Relaxed point defects in Ag2CdSiTe4 (I-4)

Each is one defect in a periodic cell, named by the atoms that it adds and removes. Nearby atoms may have rearranged, and its site needn't be the most stable one. Unless it was free, the lattice is the bulk crystal's, which may come from another functional.

Te in place of one Cd atom (Ag12Cd5Si6Te25, charge +1, atomic moments summing to 0.6 μB), relaxed in r2SCAN+rVV10:
48
Lattice="-9.5547 3.1849 -6.1161 -3.1849 9.5547 6.1161 3.1849 9.5547 -6.1161" pbc="T T T"
Cd -3.22 12.717 -9.166
Ag -6.159 9.392 -9.058
Te -4.75 7.617 -7.593
Te -7.768 11.106 -7.57
Te -4.978 14.241 -7.582
Te -7.848 17.634 -7.573
Te -1.532 11.224 -7.495
Si -6.37 12.671 -6.169
Si -6.373 6.397 -6.104
Ag -3.321 9.506 -6.136
Ag 3.079 9.577 -6.114
Si -0.06 12.747 -6.098
Ag -3.221 15.89 -6.15
Te -4.734 17.992 -4.933
Te -7.92 14.217 -4.796
Te -7.884 7.839 -4.674
Te -1.531 7.843 -4.676
Te 1.446 11.314 -4.663
Te -1.554 14.207 -4.664
Te -7.974 20.597 -4.68
Te -4.929 4.948 -4.611
Te -4.877 11.305 -4.647
Te -5.668 15.534 -3.602
Ag -9.593 6.401 -3.082
Ag -3.17 6.367 -3.069
Ag -9.61 12.887 -3.095
Cd -6.374 9.537 -3.029
Cd 0.065 9.47 -3.045
Ag -3.123 12.685 -3.002
Te -8.149 11.155 -1.533
Te -1.779 4.688 -1.404
Te -4.618 8.04 -1.427
Te -1.665 10.997 -1.413
Te -11.051 14.428 -1.37
Te -1.79 17.414 -1.445
Te -4.551 14.21 -1.179
Si -9.669 9.728 -0.101
Ag -0.04 6.358 0.013
Si -3.192 9.564 0.021
Ag -0.12 12.864 -0.037
Ag -6.532 12.705 0.112
Si -3.175 15.939 0.086
Te -1.67 8.138 1.448
Te -4.68 11.036 1.448
Te -1.667 14.527 1.546
Cd -3.211 6.397 3.041
Ag -6.358 9.653 3.127
Cd -3.193 12.753 3.118
